Relaxed structures: P-3m1 CaMg2Bi2(0001) on R-3c Al2O3(0001)

1 cell of CaMg2Bi2(0001) on 1 of Al2O3(0001), with [1-210] along [1-210]; the film is strained by +0.3% and +0.3% in the plane and −0.2% along its normal. The learned potential PET-MAD placed the film on the substrate, for up to three pairs of terminations. DFT then relaxed up to 6 Å on each side of the interface, with the rest of the substrate held and the rest of the film rigid, and the same atoms of each slab alone.

The interface (16 Al, 6 Bi, 3 Ca, 6 Mg and 24 O atoms), relaxed in r2SCAN+rVV10:
55
Lattice="4.7491 0 0 -2.3745 4.1128 0 0 0 51.2" pbc="T T F"
Al 0.001 2.742 6.553
O 3.249 0.062 6.746
O 0.804 1.268 6.746
O 3.071 2.781 6.745
Al 2.375 1.37 7.628
Al 0 0 7.892
O 1.637 0.089 8.893
O 3.853 1.371 8.893
O 1.634 2.649 8.892
Al 0 2.741 9.767
Al 2.374 1.371 10.224
O 0.727 1.482 11.07
O -1.454 2.742 11.07
O 0.727 4.001 11.07
Al 0 0 11.908
Al 0 2.742 12.39
O 1.454 0 13.228
O -0.727 1.26 13.228
O 1.647 2.853 13.228
Al 2.374 1.371 14.066
Al 0 0 14.549
O 3.102 0.111 15.387
O 0.92 1.371 15.387
O 3.102 2.631 15.387
Al 0 2.742 16.225
Al 2.374 1.371 16.708
O -0.727 1.482 17.546
O 1.454 2.742 17.546
O -0.727 4.001 17.546
Al 0 0 18.384
Al 0 2.742 18.863
O 3.284 0.001 19.716
O 0.733 1.268 19.716
O 3.106 2.844 19.716
Al 2.374 1.371 20.625
Al 4.748 0 21.002
O 1.601 0.118 21.877
O 3.845 1.328 21.878
O 1.676 2.665 21.877
Al 0 2.742 22.425
Mg 2.374 1.371 23.543
Bi 0.007 2.743 25.059
Ca 0.003 0.001 26.787
Bi 2.376 1.372 28.64
Mg 0.001 2.743 29.639
Mg 2.376 1.371 31.605
Bi 0.001 2.743 32.596
Ca 0.001 0.001 34.441
Bi 2.376 1.371 36.285
Mg 0.001 2.743 37.276
Mg 2.376 1.371 39.242
Bi 0.001 2.743 40.234
Ca 0.002 0.006 42.089
Bi 2.374 1.373 44.053
Mg -0.002 2.743 44.661

The strained slab of P-3m1 CaMg2Bi2(0001) alone (6 Bi, 3 Ca and 6 Mg atoms), relaxed in r2SCAN+rVV10:
15
Lattice="4.7491 0 0 -2.3745 4.1128 0 0 0 33.6" pbc="T T F"
Mg 2.369 1.374 6.581
Bi -0.003 2.742 7.183
Ca 2.372 4.106 9.149
Bi 2.37 1.366 11.004
Mg -0.005 2.738 11.997
Mg 2.37 1.367 13.962
Bi -0.005 2.738 14.954
Ca 2.37 4.109 16.798
Bi 2.37 1.367 18.643
Mg -0.005 2.738 19.634
Mg 2.37 1.367 21.6
Bi -0.005 2.738 22.591
Ca 4.745 0.001 24.447
Bi 2.368 1.369 26.41
Mg -0.008 2.739 27.019
